Relaxed structures from a DFT study of an adlayer of CH on Si-terminated TiSi(210) (axes b < c < a)

They can include metastable forms and reference structures, such as a clean host or a free molecule. Learned potentials proposed many of the starting structures, and made any amorphous part.

A slab (CHSi32Ti32), relaxed in rev-vdW-DF2 with the first 36 atoms held:
66
Lattice="10.9641 0 0 -4.5495 8.8918 0 0 0 22.5" pbc="T T F"
Si -0.157 1.901 6
Si 4.657 3.206 6
Si -2.432 6.347 6
Si 2.382 7.652 6
Ti 2.087 3.151 6.142
Ti 6.984 4.295 6.142
Ti -0.188 7.597 6.142
Ti 4.709 8.741 6.142
Ti 1.447 0.019 6.636
Ti 6.344 1.162 6.636
Ti -0.828 4.465 6.636
Ti 4.069 5.608 6.636
Si 3.774 1.107 6.778
Si 8.588 2.413 6.778
Si 1.499 5.553 6.778
Si 6.313 6.859 6.778
Si 8.401 0.67 8.426
Si 2.251 1.975 8.426
Si 6.126 5.116 8.426
Si -0.024 6.421 8.426
Ti -0.319 1.92 8.568
Ti 4.578 3.064 8.568
Ti -2.594 6.366 8.568
Ti 2.303 7.51 8.568
Ti 7.73 3.234 9.062
Ti 1.663 4.377 9.062
Ti 5.455 7.68 9.062
Ti -0.612 8.823 9.062
Si 6.182 1.181 9.204
Si -0.907 4.322 9.204
Si 3.907 5.627 9.204
Si -3.182 8.768 9.204
Si -0.155 0.744 10.852
Si 3.72 3.885 10.852
Si -2.43 5.19 10.852
Si 1.445 8.331 10.852
Ti 8.233 0.707 11.034
Ti 2.178 1.819 11.032
Ti 5.955 5.142 11.031
Ti -0.105 6.269 11.044
Ti 5.317 1.999 11.507
Ti -0.758 3.136 11.531
Ti 3.044 6.438 11.501
Ti -3.021 7.573 11.505
Si 7.615 3.14 11.636
Si 1.515 4.346 11.625
Si 5.345 7.585 11.609
Si -0.759 8.788 11.625
Ti 3.603 3.928 13.35
Ti -2.508 5.096 13.339
Ti -0.244 0.669 13.422
Si 3.873 8.324 13.443
Ti 1.302 8.361 13.354
Si 1.347 2.742 13.479
Si 6.166 3.933 13.524
Si -0.972 7.171 13.529
Ti 2.949 0.831 13.771
Ti 7.884 1.912 13.828
Ti 0.686 5.291 13.78
Ti 5.594 6.362 13.756
Si 5.233 1.84 14.191
Si 2.972 6.283 14.194
Si -3.214 7.646 14.188
Si -0.885 3.286 14.266
C 9.543 1.615 14.939
H 9.688 1.254 15.967

A slab (C4H4Si32Ti32), relaxed in rev-vdW-DF2 with the first 36 atoms held:
72
Lattice="10.9641 0 0 -4.5495 8.8918 0 0 0 22.5" pbc="T T F"
Si -0.157 1.901 6
Si 4.657 3.206 6
Si -2.432 6.347 6
Si 2.382 7.652 6
Ti 2.087 3.151 6.142
Ti 6.984 4.295 6.142
Ti -0.188 7.597 6.142
Ti 4.709 8.741 6.142
Ti 1.447 0.019 6.636
Ti 6.344 1.162 6.636
Ti -0.828 4.465 6.636
Ti 4.069 5.608 6.636
Si 3.774 1.107 6.778
Si 8.588 2.413 6.778
Si 1.499 5.553 6.778
Si 6.313 6.859 6.778
Si 8.401 0.67 8.426
Si 2.251 1.975 8.426
Si 6.126 5.116 8.426
Si -0.024 6.421 8.426
Ti -0.319 1.92 8.568
Ti 4.578 3.064 8.568
Ti -2.594 6.366 8.568
Ti 2.303 7.51 8.568
Ti 7.73 3.234 9.062
Ti 1.663 4.377 9.062
Ti 5.455 7.68 9.062
Ti -0.612 8.823 9.062
Si 6.182 1.181 9.204
Si -0.907 4.322 9.204
Si 3.907 5.627 9.204
Si -3.182 8.768 9.204
Si -0.155 0.744 10.852
Si 3.72 3.885 10.852
Si -2.43 5.19 10.852
Si 1.445 8.331 10.852
Ti 8.244 0.692 11.017
Ti 2.177 1.833 11.018
Ti 5.97 5.137 11.017
Ti -0.098 6.279 11.019
Ti 5.301 2.009 11.508
Ti -0.749 3.122 11.505
Ti 3.026 6.455 11.508
Ti -3.024 7.568 11.505
Si 7.627 3.115 11.614
Si 1.506 4.364 11.615
Si 5.353 7.56 11.614
Si -0.768 8.81 11.615
Ti -0.259 0.697 13.401
Si 1.293 2.743 13.381
Ti 3.621 3.833 13.404
Si 6.187 3.892 13.382
Ti -2.534 5.142 13.401
Si -0.982 7.189 13.382
Ti 1.346 8.279 13.404
Si 3.912 8.338 13.381
Ti 2.993 0.882 13.847
Ti 7.946 1.912 13.844
Ti 0.718 5.328 13.846
Ti 5.672 6.358 13.844
Si 5.403 1.801 14.276
Si -0.864 3.331 14.275
Si 3.129 6.247 14.275
Si -3.139 7.777 14.275
C 9.583 1.671 14.972
C 3.755 2.35 14.973
C 7.308 6.117 14.973
C 1.48 6.797 14.973
H 9.793 1.318 15.991
H 3.588 2.731 15.991
H 7.517 5.765 15.993
H 1.313 7.178 15.99

A slab (C4H4Si32Ti32), relaxed in rev-vdW-DF2 with the first 36 atoms held:
72
Lattice="10.9641 0 0 -4.5495 8.8918 0 0 0 22.5" pbc="T T F"
Si -0.157 1.901 6
Si 4.657 3.206 6
Si -2.432 6.347 6
Si 2.382 7.652 6
Ti 2.087 3.151 6.142
Ti 6.984 4.295 6.142
Ti -0.188 7.597 6.142
Ti 4.709 8.741 6.142
Ti 1.447 0.019 6.636
Ti 6.344 1.162 6.636
Ti -0.828 4.465 6.636
Ti 4.069 5.608 6.636
Si 3.774 1.107 6.778
Si 8.588 2.413 6.778
Si 1.499 5.553 6.778
Si 6.313 6.859 6.778
Si 8.401 0.67 8.426
Si 2.251 1.975 8.426
Si 6.126 5.116 8.426
Si -0.024 6.421 8.426
Ti -0.319 1.92 8.568
Ti 4.578 3.064 8.568
Ti -2.594 6.366 8.568
Ti 2.303 7.51 8.568
Ti 7.73 3.234 9.062
Ti 1.663 4.377 9.062
Ti 5.455 7.68 9.062
Ti -0.612 8.823 9.062
Si 6.182 1.181 9.204
Si -0.907 4.322 9.204
Si 3.907 5.627 9.204
Si -3.182 8.768 9.204
Si -0.155 0.744 10.852
Si 3.72 3.885 10.852
Si -2.43 5.19 10.852
Si 1.445 8.331 10.852
Ti 8.238 0.701 11.032
Ti 2.179 1.823 11.004
Ti 5.958 5.119 11.041
Ti -0.102 6.277 11.028
Ti 5.307 2.015 11.531
Ti -0.766 3.135 11.513
Ti 3.035 6.438 11.539
Ti -3.004 7.583 11.487
Si 7.615 3.125 11.643
Si 1.5 4.355 11.61
Si 5.36 7.568 11.577
Si -0.754 8.804 11.613
Ti -2.514 5.095 13.336
Ti -0.24 0.674 13.418
Si 1.277 2.723 13.372
Ti 3.587 3.791 13.397
Si -1.007 7.167 13.417
Ti 1.335 8.271 13.417
Si 3.923 8.344 13.379
Si 6.186 3.965 13.537
Ti 2.96 0.864 13.82
Ti 5.705 6.432 13.766
Ti 7.924 1.916 13.873
Ti 0.732 5.323 13.86
Si 3.166 6.199 14.221
Si -3.16 7.695 14.226
Si 5.375 1.778 14.278
Si -0.863 3.312 14.272
C 4.596 5.056 14.813
C 9.582 1.645 14.964
C 1.585 6.741 14.996
C 3.734 2.186 15.055
H 4.73 4.803 15.876
H 9.761 1.287 15.988
H 1.448 7.125 16.017
H 3.656 2.625 16.056

A slab (C4H4Si32Ti32), relaxed in rev-vdW-DF2 with the first 36 atoms held:
72
Lattice="10.9641 0 0 -4.5495 8.8918 0 0 0 22.5" pbc="T T F"
Si -0.157 1.901 6
Si 4.657 3.206 6
Si -2.432 6.347 6
Si 2.382 7.652 6
Ti 2.087 3.151 6.142
Ti 6.984 4.295 6.142
Ti -0.188 7.597 6.142
Ti 4.709 8.741 6.142
Ti 1.447 0.019 6.636
Ti 6.344 1.162 6.636
Ti -0.828 4.465 6.636
Ti 4.069 5.608 6.636
Si 3.774 1.107 6.778
Si 8.588 2.413 6.778
Si 1.499 5.553 6.778
Si 6.313 6.859 6.778
Si 8.401 0.67 8.426
Si 2.251 1.975 8.426
Si 6.126 5.116 8.426
Si -0.024 6.421 8.426
Ti -0.319 1.92 8.568
Ti 4.578 3.064 8.568
Ti -2.594 6.366 8.568
Ti 2.303 7.51 8.568
Ti 7.73 3.234 9.062
Ti 1.663 4.377 9.062
Ti 5.455 7.68 9.062
Ti -0.612 8.823 9.062
Si 6.182 1.181 9.204
Si -0.907 4.322 9.204
Si 3.907 5.627 9.204
Si -3.182 8.768 9.204
Si -0.155 0.744 10.852
Si 3.72 3.885 10.852
Si -2.43 5.19 10.852
Si 1.445 8.331 10.852
Ti 8.237 0.691 11.017
Ti 2.167 1.835 11.016
Ti 5.955 5.129 11.038
Ti -0.1 6.283 11.03
Ti 5.323 2.009 11.491
Ti -0.748 3.117 11.508
Ti 3.039 6.436 11.547
Ti -3.016 7.585 11.511
Si 7.636 3.114 11.605
Si 1.496 4.363 11.624
Si 5.364 7.56 11.624
Si -0.762 8.821 11.585
Ti -0.252 0.723 13.397
Si 6.185 3.873 13.377
Ti 3.577 3.955 13.384
Ti -2.534 5.152 13.416
Si -0.988 7.228 13.37
Ti 1.303 8.386 13.425
Si 3.911 8.373 13.373
Si 1.334 2.739 13.459
Ti 2.993 0.877 13.742
Ti 7.889 1.916 13.836
Ti 0.678 5.339 13.833
Ti 5.661 6.388 13.9
Si 5.264 1.86 14.213
Si 3.018 6.341 14.25
Si -0.884 3.312 14.254
Si -3.113 7.833 14.291
C 4.314 5.154 14.905
C 9.541 1.663 14.958
C 7.367 6.154 14.96
C 1.392 6.846 14.963
H 9.735 1.303 15.979
H 4.481 4.928 15.968
H 7.5 5.832 16.002
H 1.196 7.196 15.986

A slab (C4H4Si32Ti32), relaxed in rev-vdW-DF2 with the first 36 atoms held:
72
Lattice="10.9641 0 0 -4.5495 8.8918 0 0 0 22.5" pbc="T T F"
Si -0.157 1.901 6
Si 4.657 3.206 6
Si -2.432 6.347 6
Si 2.382 7.652 6
Ti 2.087 3.151 6.142
Ti 6.984 4.295 6.142
Ti -0.188 7.597 6.142
Ti 4.709 8.741 6.142
Ti 1.447 0.019 6.636
Ti 6.344 1.162 6.636
Ti -0.828 4.465 6.636
Ti 4.069 5.608 6.636
Si 3.774 1.107 6.778
Si 8.588 2.413 6.778
Si 1.499 5.553 6.778
Si 6.313 6.859 6.778
Si 8.401 0.67 8.426
Si 2.251 1.975 8.426
Si 6.126 5.116 8.426
Si -0.024 6.421 8.426
Ti -0.319 1.92 8.568
Ti 4.578 3.064 8.568
Ti -2.594 6.366 8.568
Ti 2.303 7.51 8.568
Ti 7.73 3.234 9.062
Ti 1.663 4.377 9.062
Ti 5.455 7.68 9.062
Ti -0.612 8.823 9.062
Si 6.182 1.181 9.204
Si -0.907 4.322 9.204
Si 3.907 5.627 9.204
Si -3.182 8.768 9.204
Si -0.155 0.744 10.852
Si 3.72 3.885 10.852
Si -2.43 5.19 10.852
Si 1.445 8.331 10.852
Ti 8.24 0.685 11.029
Ti 2.179 1.822 11.018
Ti 5.946 5.125 11.018
Ti -0.128 6.283 11.053
Ti 5.315 1.997 11.512
Ti 3.062 6.453 11.523
Ti -3 7.589 11.503
Si 7.629 3.104 11.613
Ti -0.759 3.154 11.552
Si 1.512 4.374 11.58
Si 5.376 7.562 11.597
Si -0.757 8.809 11.629
Ti 1.317 8.358 13.35
Ti -0.224 0.651 13.425
Si 1.317 2.745 13.361
Si 6.231 3.914 13.399
Ti -2.474 5.068 13.36
Si 3.894 8.348 13.366
Ti 3.615 3.927 13.461
Si -0.951 7.194 13.51
Ti 2.957 0.857 13.846
Ti 0.717 5.295 13.76
Ti 5.59 6.366 13.804
Ti 7.946 1.913 13.859
Si -0.856 3.281 14.25
Si -3.194 7.66 14.208
Si 5.368 1.832 14.265
Si 2.951 6.355 14.255
C -0.989 5.085 14.867
C 9.597 1.675 14.992
C 3.724 2.3 14.994
C 4.349 5.3 14.972
H -1.191 5.34 15.918
H 9.791 1.324 16.015
H 3.557 2.654 16.019
H 4.404 4.995 16.025

A slab (C6H6Si32Ti32), relaxed in rev-vdW-DF2 with the first 36 atoms held:
76
Lattice="10.9641 0 0 -4.5495 8.8918 0 0 0 22.5" pbc="T T F"
Si -0.157 1.901 6
Si 4.657 3.206 6
Si -2.432 6.347 6
Si 2.382 7.652 6
Ti 2.087 3.151 6.142
Ti 6.984 4.295 6.142
Ti -0.188 7.597 6.142
Ti 4.709 8.741 6.142
Ti 1.447 0.019 6.636
Ti 6.344 1.162 6.636
Ti -0.828 4.465 6.636
Ti 4.069 5.608 6.636
Si 3.774 1.107 6.778
Si 8.588 2.413 6.778
Si 1.499 5.553 6.778
Si 6.313 6.859 6.778
Si 8.401 0.67 8.426
Si 2.251 1.975 8.426
Si 6.126 5.116 8.426
Si -0.024 6.421 8.426
Ti -0.319 1.92 8.568
Ti 4.578 3.064 8.568
Ti -2.594 6.366 8.568
Ti 2.303 7.51 8.568
Ti 7.73 3.234 9.062
Ti 1.663 4.377 9.062
Ti 5.455 7.68 9.062
Ti -0.612 8.823 9.062
Si 6.182 1.181 9.204
Si -0.907 4.322 9.204
Si 3.907 5.627 9.204
Si -3.182 8.768 9.204
Si -0.155 0.744 10.852
Si 3.72 3.885 10.852
Si -2.43 5.19 10.852
Si 1.445 8.331 10.852
Ti 8.231 0.68 11.024
Ti 2.164 1.843 11.01
Ti 5.956 5.126 11.023
Ti -0.111 6.288 11.01
Ti 5.315 1.999 11.544
Ti -0.742 3.128 11.493
Ti 3.04 6.445 11.543
Ti -3.017 7.573 11.493
Si 7.654 3.098 11.609
Si 1.496 4.382 11.585
Si 5.379 7.544 11.609
Si -0.779 8.828 11.585
Si 6.219 3.914 13.308
Si 3.944 8.36 13.308
Ti -0.236 0.724 13.412
Si 1.297 2.773 13.356
Ti -2.511 5.17 13.412
Si -0.978 7.219 13.356
Ti 3.57 4.005 13.455
Ti 1.296 8.451 13.455
Ti 2.975 0.911 13.796
Ti 0.7 5.357 13.796
Ti 7.938 1.942 13.917
Ti 5.663 6.388 13.917
Si 5.277 1.947 14.27
Si -0.83 3.372 14.276
Si 3.001 6.393 14.27
Si -3.105 7.818 14.277
C 6.578 0.817 14.966
C 9.664 1.695 14.958
C 3.637 2.361 14.991
C 4.303 5.263 14.967
C 7.389 6.141 14.958
C 1.361 6.808 14.99
H 6.719 0.611 16.037
H 9.754 1.388 16.009
H 3.472 2.707 16.017
H 4.443 5.057 16.037
H 7.48 5.833 16.009
H 1.195 7.154 16.016

A slab (C6H6Si32Ti32), relaxed in rev-vdW-DF2 with the first 36 atoms held:
76
Lattice="10.9641 0 0 -4.5495 8.8918 0 0 0 22.5" pbc="T T F"
Si -0.157 1.901 6
Si 4.657 3.206 6
Si -2.432 6.347 6
Si 2.382 7.652 6
Ti 2.087 3.151 6.142
Ti 6.984 4.295 6.142
Ti -0.188 7.597 6.142
Ti 4.709 8.741 6.142
Ti 1.447 0.019 6.636
Ti 6.344 1.162 6.636
Ti -0.828 4.465 6.636
Ti 4.069 5.608 6.636
Si 3.774 1.107 6.778
Si 8.588 2.413 6.778
Si 1.499 5.553 6.778
Si 6.313 6.859 6.778
Si 8.401 0.67 8.426
Si 2.251 1.975 8.426
Si 6.126 5.116 8.426
Si -0.024 6.421 8.426
Ti -0.319 1.92 8.568
Ti 4.578 3.064 8.568
Ti -2.594 6.366 8.568
Ti 2.303 7.51 8.568
Ti 7.73 3.234 9.062
Ti 1.663 4.377 9.062
Ti 5.455 7.68 9.062
Ti -0.612 8.823 9.062
Si 6.182 1.181 9.204
Si -0.907 4.322 9.204
Si 3.907 5.627 9.204
Si -3.182 8.768 9.204
Si -0.155 0.744 10.852
Si 3.72 3.885 10.852
Si -2.43 5.19 10.852
Si 1.445 8.331 10.852
Ti 8.236 0.677 11.016
Ti 2.162 1.845 11.025
Ti 5.968 5.12 11.006
Ti -0.112 6.276 11.014
Ti 5.304 2.004 11.543
Ti -0.752 3.141 11.533
Ti 3.048 6.447 11.497
Ti -3.014 7.58 11.501
Si 7.641 3.09 11.622
Si 1.504 4.391 11.612
Si 5.383 7.537 11.581
Si -0.775 8.832 11.581
Si -0.973 7.222 13.308
Si 3.968 8.296 13.284
Ti -0.191 0.641 13.41
Si 1.329 2.756 13.36
Ti 3.616 3.921 13.382
Si 6.188 3.928 13.356
Ti -2.482 5.1 13.447
Ti 1.347 8.38 13.49
Ti 2.95 0.86 13.8
Ti 5.708 6.365 13.835
Ti 7.899 1.848 13.902
Ti 0.725 5.35 13.902
Si -0.852 3.222 14.228
Si 5.232 1.925 14.251
Si 3.186 6.284 14.297
Si -3.096 7.753 14.299
C 9.642 1.594 14.933
C 3.576 2.419 14.924
C -0.995 4.92 14.948
C 6.518 0.842 15.01
C 7.266 6.167 15.045
C 1.559 6.819 14.993
H 9.704 1.287 15.986
H 3.356 2.744 15.95
H -1.042 5.166 16.018
H 1.387 7.064 16.049
H 6.611 0.664 16.09
H 7.508 5.851 16.065

A slab (C6H6Si32Ti32), relaxed in rev-vdW-DF2 with the first 36 atoms held:
76
Lattice="10.9641 0 0 -4.5495 8.8918 0 0 0 22.5" pbc="T T F"
Si -0.157 1.901 6
Si 4.657 3.206 6
Si -2.432 6.347 6
Si 2.382 7.652 6
Ti 2.087 3.151 6.142
Ti 6.984 4.295 6.142
Ti -0.188 7.597 6.142
Ti 4.709 8.741 6.142
Ti 1.447 0.019 6.636
Ti 6.344 1.162 6.636
Ti -0.828 4.465 6.636
Ti 4.069 5.608 6.636
Si 3.774 1.107 6.778
Si 8.588 2.413 6.778
Si 1.499 5.553 6.778
Si 6.313 6.859 6.778
Si 8.401 0.67 8.426
Si 2.251 1.975 8.426
Si 6.126 5.116 8.426
Si -0.024 6.421 8.426
Ti -0.319 1.92 8.568
Ti 4.578 3.064 8.568
Ti -2.594 6.366 8.568
Ti 2.303 7.51 8.568
Ti 7.73 3.234 9.062
Ti 1.663 4.377 9.062
Ti 5.455 7.68 9.062
Ti -0.612 8.823 9.062
Si 6.182 1.181 9.204
Si -0.907 4.322 9.204
Si 3.907 5.627 9.204
Si -3.182 8.768 9.204
Si -0.155 0.744 10.852
Si 3.72 3.885 10.852
Si -2.43 5.19 10.852
Si 1.445 8.331 10.852
Ti 8.232 0.672 11.025
Ti 2.167 1.838 11.014
Ti 5.947 5.128 11.011
Ti -0.133 6.288 11.014
Ti 5.323 1.989 11.538
Ti 3.074 6.449 11.504
Ti -3.008 7.583 11.496
Si 7.651 3.094 11.595
Ti -0.745 3.154 11.554
Si 1.504 4.405 11.575
Si 5.394 7.543 11.607
Si -0.777 8.839 11.599
Si 1.318 2.774 13.324
Si 6.223 3.913 13.297
Si 3.934 8.338 13.303
Ti -0.217 0.68 13.421
Ti -2.458 5.126 13.447
Si -0.922 7.253 13.384
Ti 1.323 8.485 13.405
Ti 3.594 4.027 13.481
Ti 2.971 0.911 13.827
Ti 0.659 5.308 13.771
Ti 7.92 1.928 13.866
Ti 5.596 6.349 13.915
Si 2.871 6.445 14.241
Si 5.291 1.951 14.271
Si -0.856 3.257 14.261
Si -3.105 7.771 14.258
C 6.57 0.771 14.948
C 9.636 1.615 14.951
C 3.661 2.386 14.989
C -0.872 4.966 15.008
C 4.161 5.333 15.009
C 7.307 6.159 14.975
H 6.733 0.56 16.014
H 9.692 1.307 16.005
H 3.475 2.693 16.024
H 7.444 5.863 16.023
H 4.284 5.138 16.082
H -1.101 5.16 16.063

A slab (C6H6Si32Ti32), relaxed in rev-vdW-DF2 with the first 36 atoms held:
76
Lattice="10.9641 0 0 -4.5495 8.8918 0 0 0 22.5" pbc="T T F"
Si -0.157 1.901 6
Si 4.657 3.206 6
Si -2.432 6.347 6
Si 2.382 7.652 6
Ti 2.087 3.151 6.142
Ti 6.984 4.295 6.142
Ti -0.188 7.597 6.142
Ti 4.709 8.741 6.142
Ti 1.447 0.019 6.636
Ti 6.344 1.162 6.636
Ti -0.828 4.465 6.636
Ti 4.069 5.608 6.636
Si 3.774 1.107 6.778
Si 8.588 2.413 6.778
Si 1.499 5.553 6.778
Si 6.313 6.859 6.778
Si 8.401 0.67 8.426
Si 2.251 1.975 8.426
Si 6.126 5.116 8.426
Si -0.024 6.421 8.426
Ti -0.319 1.92 8.568
Ti 4.578 3.064 8.568
Ti -2.594 6.366 8.568
Ti 2.303 7.51 8.568
Ti 7.73 3.234 9.062
Ti 1.663 4.377 9.062
Ti 5.455 7.68 9.062
Ti -0.612 8.823 9.062
Si 6.182 1.181 9.204
Si -0.907 4.322 9.204
Si 3.907 5.627 9.204
Si -3.182 8.768 9.204
Si -0.155 0.744 10.852
Si 3.72 3.885 10.852
Si -2.43 5.19 10.852
Si 1.445 8.331 10.852
Ti 8.22 0.68 11.012
Ti 2.146 1.837 11.02
Ti 5.945 5.126 11.012
Ti -0.128 6.283 11.02
Ti 5.353 1.998 11.499
Ti 3.078 6.444 11.499
Si 7.661 3.1 11.591
Ti -0.739 3.164 11.553
Si 1.511 4.409 11.593
Si 5.387 7.546 11.591
Ti -3.014 7.61 11.553
Si -0.764 8.855 11.593
Si 6.207 3.905 13.297
Si 3.932 8.351 13.297
Si 1.377 2.812 13.361
Ti 3.621 4.072 13.428
Si -0.898 7.258 13.361
Ti 1.347 8.518 13.428
Ti -0.158 0.632 13.457
Ti -2.433 5.078 13.457
Ti 2.931 0.865 13.793
Ti 0.656 5.311 13.793
Ti 7.851 1.908 13.857
Ti 5.577 6.354 13.857
Si 5.156 2.017 14.242
Si 2.881 6.463 14.242
Si -0.859 3.203 14.26
Si -3.134 7.649 14.26
C 1.384 0.458 15.006
C 6.42 0.847 14.987
C 9.555 1.599 14.956
C -0.891 4.904 15.006
C 4.145 5.293 14.987
C 7.281 6.044 14.956
H 9.649 1.306 16.01
H 7.374 5.752 16.01
H 1.182 0.661 16.066
H 6.575 0.664 16.058
H -1.093 5.107 16.066
H 4.3 5.11 16.058

A slab (C8H8Si32Ti32), relaxed in rev-vdW-DF2 with the first 36 atoms held:
80
Lattice="10.9641 0 0 -4.5495 8.8918 0 0 0 22.5" pbc="T T F"
Si -0.157 1.901 6
Si 4.657 3.206 6
Si -2.432 6.347 6
Si 2.382 7.652 6
Ti 2.087 3.151 6.142
Ti 6.984 4.295 6.142
Ti -0.188 7.597 6.142
Ti 4.709 8.741 6.142
Ti 1.447 0.019 6.636
Ti 6.344 1.162 6.636
Ti -0.828 4.465 6.636
Ti 4.069 5.608 6.636
Si 3.774 1.107 6.778
Si 8.588 2.413 6.778
Si 1.499 5.553 6.778
Si 6.313 6.859 6.778
Si 8.401 0.67 8.426
Si 2.251 1.975 8.426
Si 6.126 5.116 8.426
Si -0.024 6.421 8.426
Ti -0.319 1.92 8.568
Ti 4.578 3.064 8.568
Ti -2.594 6.366 8.568
Ti 2.303 7.51 8.568
Ti 7.73 3.234 9.062
Ti 1.663 4.377 9.062
Ti 5.455 7.68 9.062
Ti -0.612 8.823 9.062
Si 6.182 1.181 9.204
Si -0.907 4.322 9.204
Si 3.907 5.627 9.204
Si -3.182 8.768 9.204
Si -0.155 0.744 10.852
Si 3.72 3.885 10.852
Si -2.43 5.19 10.852
Si 1.445 8.331 10.852
Ti 8.232 0.659 11.002
Ti 2.145 1.842 11.002
Ti 5.958 5.105 11.002
Ti -0.13 6.288 11.002
Ti 5.329 1.996 11.532
Ti -0.744 3.154 11.529
Ti 3.054 6.442 11.532
Ti -3.018 7.599 11.529
Si 7.671 3.069 11.584
Si 1.498 4.425 11.583
Si 5.396 7.515 11.584
Si -0.777 8.871 11.583
Si 1.327 2.801 13.267
Si 6.258 3.882 13.271
Si -0.948 7.247 13.267
Si 3.983 8.328 13.271
Ti -0.114 0.599 13.471
Ti 3.627 4.007 13.471
Ti -2.389 5.045 13.471
Ti 1.352 8.453 13.471
Ti 2.97 0.908 13.865
Ti 7.958 1.878 13.87
Ti 0.695 5.354 13.864
Ti 5.684 6.324 13.87
Si 5.321 1.944 14.271
Si -0.792 3.183 14.267
Si 3.046 6.39 14.271
Si -3.067 7.629 14.267
C 1.335 0.421 14.999
C 6.599 0.836 14.998
C 9.63 1.589 14.971
C 3.705 2.432 14.968
C -0.94 4.867 14.999
C 4.324 5.282 14.998
C 7.355 6.035 14.971
C 1.43 6.878 14.968
H 9.717 1.311 16.029
H 3.52 2.679 16.02
H 7.443 5.757 16.029
H 1.245 7.125 16.02
H 1.263 0.644 16.072
H 6.752 0.645 16.069
H -1.012 5.09 16.072
H 4.477 5.091 16.069

A slab (C8H8Si32Ti32), relaxed in rev-vdW-DF2 with the first 36 atoms held:
80
Lattice="10.9641 0 0 -4.5495 8.8918 0 0 0 22.5" pbc="T T F"
Si -0.157 1.901 6
Si 4.657 3.206 6
Si -2.432 6.347 6
Si 2.382 7.652 6
Ti 2.087 3.151 6.142
Ti 6.984 4.295 6.142
Ti -0.188 7.597 6.142
Ti 4.709 8.741 6.142
Ti 1.447 0.019 6.636
Ti 6.344 1.162 6.636
Ti -0.828 4.465 6.636
Ti 4.069 5.608 6.636
Si 3.774 1.107 6.778
Si 8.588 2.413 6.778
Si 1.499 5.553 6.778
Si 6.313 6.859 6.778
Si 8.401 0.67 8.426
Si 2.251 1.975 8.426
Si 6.126 5.116 8.426
Si -0.024 6.421 8.426
Ti -0.319 1.92 8.568
Ti 4.578 3.064 8.568
Ti -2.594 6.366 8.568
Ti 2.303 7.51 8.568
Ti 7.73 3.234 9.062
Ti 1.663 4.377 9.062
Ti 5.455 7.68 9.062
Ti -0.612 8.823 9.062
Si 6.182 1.181 9.204
Si -0.907 4.322 9.204
Si 3.907 5.627 9.204
Si -3.182 8.768 9.204
Si -0.155 0.744 10.852
Si 3.72 3.885 10.852
Si -2.43 5.19 10.852
Si 1.445 8.331 10.852
Ti 8.233 0.689 11.03
Ti 2.168 1.826 11.035
Ti 5.958 5.135 11.03
Ti -0.107 6.272 11.035
Ti 5.311 2.005 11.572
Ti -0.747 3.135 11.57
Si 7.618 3.122 11.595
Si 1.509 4.351 11.597
Ti 3.036 6.451 11.573
Ti -3.021 7.581 11.57
Si 5.343 7.568 11.596
Si -0.766 8.796 11.597
Ti 10.578 0.681 13.377
Ti 3.536 3.729 13.377
Ti 8.303 5.127 13.377
Ti 1.262 8.175 13.377
Si 1.273 2.641 13.494
Si 6.096 3.93 13.491
Si -1.002 7.087 13.494
Si 3.821 8.376 13.491
Ti 3.19 0.912 13.849
Ti 8.09 2.05 13.847
Ti 0.916 5.359 13.849
Ti 5.815 6.496 13.847
Si 5.59 1.667 14.269
Si -0.857 3.554 14.27
Si 3.316 6.113 14.27
Si -3.132 8 14.27
C 6.962 0.414 14.72
C 1.205 0.954 14.722
C 4.687 4.86 14.721
C -1.07 5.4 14.722
C 4.034 2.076 15.156
C 9.528 2.051 15.154
C 1.759 6.522 15.157
C 7.253 6.495 15.154
H 7.193 0.197 15.772
H 1.162 1.265 15.774
H 4.917 4.642 15.773
H -1.113 5.711 15.774
H 9.888 1.774 16.15
H 7.615 6.217 16.149
H 4.02 2.53 16.152
H 1.745 6.978 16.152

A slab (C8H8Si32Ti32), relaxed in rev-vdW-DF2 with the first 36 atoms held:
80
Lattice="10.9641 0 0 -4.5495 8.8918 0 0 0 22.5" pbc="T T F"
Si -0.157 1.901 6
Si 4.657 3.206 6
Si -2.432 6.347 6
Si 2.382 7.652 6
Ti 2.087 3.151 6.142
Ti 6.984 4.295 6.142
Ti -0.188 7.597 6.142
Ti 4.709 8.741 6.142
Ti 1.447 0.019 6.636
Ti 6.344 1.162 6.636
Ti -0.828 4.465 6.636
Ti 4.069 5.608 6.636
Si 3.774 1.107 6.778
Si 8.588 2.413 6.778
Si 1.499 5.553 6.778
Si 6.313 6.859 6.778
Si 8.401 0.67 8.426
Si 2.251 1.975 8.426
Si 6.126 5.116 8.426
Si -0.024 6.421 8.426
Ti -0.319 1.92 8.568
Ti 4.578 3.064 8.568
Ti -2.594 6.366 8.568
Ti 2.303 7.51 8.568
Ti 7.73 3.234 9.062
Ti 1.663 4.377 9.062
Ti 5.455 7.68 9.062
Ti -0.612 8.823 9.062
Si 6.182 1.181 9.204
Si -0.907 4.322 9.204
Si 3.907 5.627 9.204
Si -3.182 8.768 9.204
Si -0.155 0.744 10.852
Si 3.72 3.885 10.852
Si -2.43 5.19 10.852
Si 1.445 8.331 10.852
Ti 8.235 0.67 11.007
Ti 2.162 1.835 10.995
Ti 5.966 5.11 11.007
Ti -0.133 6.304 10.989
Ti 5.325 1.999 11.527
Ti -0.734 3.14 11.508
Ti -3.029 7.59 11.522
Si 7.674 3.082 11.609
Si 1.49 4.411 11.581
Ti 3.042 6.439 11.565
Si 5.379 7.52 11.604
Si -0.784 8.855 11.582
Si 1.28 2.7 13.24
Si 6.222 3.891 13.269
Si -0.985 7.239 13.308
Si 3.935 8.349 13.286
Ti -2.467 5.112 13.399
Ti 1.31 8.469 13.425
Ti -0.222 0.623 13.458
Ti 3.538 4.034 13.518
Ti 0.706 5.423 13.788
Ti 2.962 0.889 13.854
Ti 7.98 1.912 13.948
Ti 5.621 6.301 13.911
Si 5.328 1.943 14.247
Si -3.14 7.654 14.232
Si -0.788 3.354 14.333
Si 2.969 6.443 14.329
C 1.068 3.739 14.817
C 3.731 2.421 14.948
C 7.391 6.014 14.93
C 1.289 0.449 14.955
C 6.593 0.811 14.955
C 9.614 1.747 15.048
C 1.326 6.924 14.97
C 4.268 5.38 15.073
H 1.41 3.312 15.761
H 6.804 0.618 16.015
H 1.229 0.685 16.026
H 3.534 2.603 16.012
H 7.385 5.72 15.988
H 1.1 7.229 15.998
H 9.848 1.472 16.083
H 4.272 5.129 16.142
